Relaxed surfaces of PbLa2Se4 (I-42d)

Miller indices refer to the conventional cell with roughly a = 9.1 Å, c = 9.1 Å. A slab's termination, or an adsorbate's site, needn't be the most stable one. Unless it was free, the lattice is the bulk crystal's, which may come from another functional.

A (100) slab (12 La, 6 Pb and 24 Se atoms), relaxed in r2SCAN:
42
Lattice="9.1408 0 0 0 9.1708 0 0 0 29.3963" pbc="T T F"
Pb 7.048 4.045 7.891
Se 6.169 1.466 8.437
Se 0.602 3.389 8.43
La 3.349 2.315 9.318
Se 4.054 5.218 9.38
Se 2.787 8.578 9.471
La 1.215 5.915 10.123
La 5.626 7.91 10.147
Se 7.349 5.189 10.531
Se 8.545 8.398 10.841
La 8.025 2.223 11.035
Se 5.119 1.661 11.759
Se 1.723 2.953 11.769
Pb 2.154 0.01 12.353
Pb 4.684 4.616 12.375
Se 5.122 7.586 13.048
Se 1.74 6.169 13.064
La 8.017 6.974 13.677
Se 7.385 4.004 13.94
Se 8.591 0.747 14.037
La 5.713 1.358 14.698
La 1.143 3.392 14.698
Se 2.835 0.747 15.359
Se 4.041 4.004 15.456
La 3.409 6.974 15.719
Se 0.545 6.169 16.333
Se 6.304 7.586 16.348
Pb 0.131 0.01 17.043
Pb 6.742 4.616 17.021
Se 6.307 1.661 17.637
Se 0.562 2.953 17.627
La 3.401 2.223 18.361
Se 2.881 8.398 18.555
Se 4.077 5.189 18.865
La 5.8 7.91 19.249
La 1.071 5.915 19.273
Se 8.639 8.578 19.925
Se 7.372 5.218 20.017
La 8.077 2.315 20.078
Se 5.257 1.466 20.96
Se 1.683 3.389 20.967
Pb 4.378 4.045 21.505

A (100) slab (12 La, 6 Pb and 24 Se atoms), relaxed in r2SCAN with the first 14 atoms held:
42
Lattice="9.1408 0 0 0 9.1708 0 0 0 28.7214" pbc="T T F"
Pb 2.285 0 12.405
Pb 4.57 4.585 12.405
Se 1.76 6.193 13.08
Se 5.096 7.563 13.08
La 7.998 6.878 13.645
Se 8.616 0.675 14.013
Se 7.381 3.911 14.013
La 5.713 1.24 14.698
La 1.143 3.346 14.698
Se 2.81 0.675 15.383
Se 4.045 3.911 15.383
La 3.428 6.878 15.751
Se 0.525 6.193 16.316
Se 6.33 7.563 16.316
Pb 0.015 0.445 7.98
Pb 6.841 4.14 7.98
Se 6.19 1.417 8.235
Se 0.666 3.168 8.235
Se 4.135 5.206 9.046
Se 2.72 8.55 9.046
La 3.428 2.293 9.261
La 1.329 5.837 10.176
La 5.527 7.919 10.176
Se 7.494 5.226 10.513
Se 8.502 8.53 10.513
La 7.998 2.293 11.42
Se 5.085 1.541 11.64
Se 1.771 3.045 11.64
Pb 0.216 0.028 17.298
Pb 6.64 4.558 17.298
Se 6.187 1.663 17.651
Se 0.669 2.922 17.651
Se 3.986 5.258 18.48
Se 2.869 8.499 18.48
La 3.428 2.293 19.238
La 1.087 5.831 19.323
La 5.769 7.925 19.323
Se 7.321 5.217 19.961
Se 8.676 8.539 19.961
La 7.998 2.293 20.186
Se 5.383 1.103 21.097
Se 1.473 3.482 21.097

A (112) slab (12 La, 6 Pb and 24 Se atoms), relaxed in r2SCAN with the first 18 atoms held:
42
Lattice="7.9335 0 0 0 12.9695 0 0 0 26.5385" pbc="T T F"
Se 6.415 1.614 11.247
Se 2.448 8.113 11.247
Se 1.063 3.902 11.556
Se 5.03 5.825 11.556
Se 3.527 11.341 12.007
Se 7.494 11.355 12.007
La 1.418 0.745 12.561
La 5.385 8.983 12.561
Se 3.702 2.583 13.416
La 6.602 3.987 13.419
La 2.635 5.74 13.419
Se 7.668 7.144 13.416
Pb 5.335 0 13.924
Pb 1.369 9.727 13.924
Se 7.749 1.628 14.983
Se 3.782 8.099 14.983
Se 6.364 10.387 15.292
Se 2.397 12.31 15.292
Se 3.349 9.979 7.903
Se 7.315 12.718 7.903
Se 6.143 4.7 8.219
Se 2.176 5.027 8.219
La 0.137 2.432 8.908
La 4.104 7.295 8.908
La 1.111 10.78 9.498
La 5.078 11.916 9.498
Se 2.454 0.68 9.669
Se 6.421 9.047 9.669
Pb 4.11 3.546 9.918
Pb 0.144 6.182 9.918
Se 0.961 4.874 15.978
Se 4.928 4.853 15.978
La 2.91 2.33 16.272
La 6.877 7.397 16.272
La 4.002 10.521 17.072
La 0.036 12.176 17.072
Se 5.203 0.413 17.456
Pb 7.085 2.898 17.523
Pb 3.118 6.829 17.523
Se 1.237 9.314 17.456
Se 1.316 1.378 18.573
Se 5.282 8.349 18.573

A (110) slab (16 La, 8 Pb and 32 Se atoms), relaxed in r2SCAN with the first 18 atoms held:
56
Lattice="7.9335 0 0 -2.5982 14.9431 0 0 0 28.6095" pbc="T T F"
Se -0.824 5.653 12.676
Se 3.142 5.653 12.691
Se -2.124 13.125 12.691
Se 1.843 13.125 12.676
La 2.7 0.505 13.56
Se 0.305 2.368 13.645
La 5.368 7.977 13.56
Se 2.973 9.84 13.645
Pb 5.301 3.736 14.305
Pb 0.035 11.207 14.305
Se 5.6 0.509 14.964
La 1.284 5.099 15.049
Se 0.334 7.98 14.964
La 3.952 12.57 15.049
Se 2.887 2.677 15.933
Se 4.221 6.413 15.919
Se 5.555 10.149 15.933
Se -1.045 13.885 15.919
Pb 5.135 14.451 7.982
Se 3.154 4.308 8.421
Se 5.853 11.744 8.375
La 4.039 1.655 8.941
La -1.212 9.013 8.995
Se 6.749 2.627 9.305
Se -0.052 6.442 9.33
Se 1.485 10.117 9.4
Se 2.777 13.946 9.368
Se 1.548 0.387 10.082
La 5.225 5.162 10.385
Se 4.316 8.052 10.405
Pb 1.169 4.054 10.531
La -0.029 12.488 10.457
Pb 3.811 11.103 10.903
La 6.701 0.532 11.803
Se 4.227 2.32 11.779
La 1.432 7.942 11.784
Se -0.974 9.865 11.844
La -0.069 1.354 16.743
Se 6.9 4.225 16.75
La 2.576 8.754 16.904
Se 1.731 11.747 16.86
Pb 3.911 0.251 17.794
Pb 6.482 7.705 18.01
La 4.063 4.345 18.184
Se 1.619 6.072 18.222
La -1.222 11.658 18.195
Se 4.393 13.641 18.501
Se 1.791 2.039 19.213
Se 5.827 2.022 19.251
Se 0.578 9.462 19.294
Se 4.557 9.686 19.27
La -0.197 4.269 19.582
La 2.485 11.581 19.701
Se 5.53 5.96 20.158
Se 0.217 13.415 20.23
Pb 0.462 0.015 20.609

A (211) slab (12 La, 6 Pb and 24 Se atoms), relaxed in r2SCAN with the first 18 atoms held:
42
Lattice="7.9335 0 0 -0.0347 12.9482 0 0 0 26.8246" pbc="T T F"
Se 4.272 2.491 11.31
Se 0.3 8.958 11.314
Se 1.634 4.762 11.521
Se 5.52 6.596 11.562
Se 3.108 12.111 12.117
Se 7.074 12.118 12.129
La 5.333 9.665 12.528
Pb 1.334 1.638 12.566
Se 6.854 3.37 13.445
Se 2.938 8.009 13.388
La 3.917 4.943 13.54
Pb 0 6.495 13.501
La 5.251 0.831 13.893
La 1.366 10.543 14.045
Se 2.967 2.491 15.056
Se 6.905 8.972 15.052
Se 0.254 0.129 15.304
Se 4.266 11.243 15.263
Se 2.955 0.404 8.019
Se 4.488 5.303 8.443
Se 0.564 5.681 8.393
Pb 6.34 7.477 8.857
La 2.485 3.206 8.963
Se 0.033 1.547 9.61
Se 3.949 9.777 9.605
Pb 4.991 12.889 9.79
La 1.311 11.626 9.928
La 2.589 7.247 10.231
La 6.695 4.072 10.384
Se 5.703 5.723 15.699
Se 1.833 5.722 16.214
Pb 3.714 8.5 16.538
La 0.023 3.24 16.551
Se 5.553 1.347 17.19
La 6.6 11.309 17.164
Pb 2.692 0.299 17.266
Se 1.318 9.939 17.403
La 7.459 7.272 17.575
La 4.128 3.967 17.657
Se 5.46 9.141 18.723
Se 1.829 2.48 18.757
Se 6.681 4.751 18.877
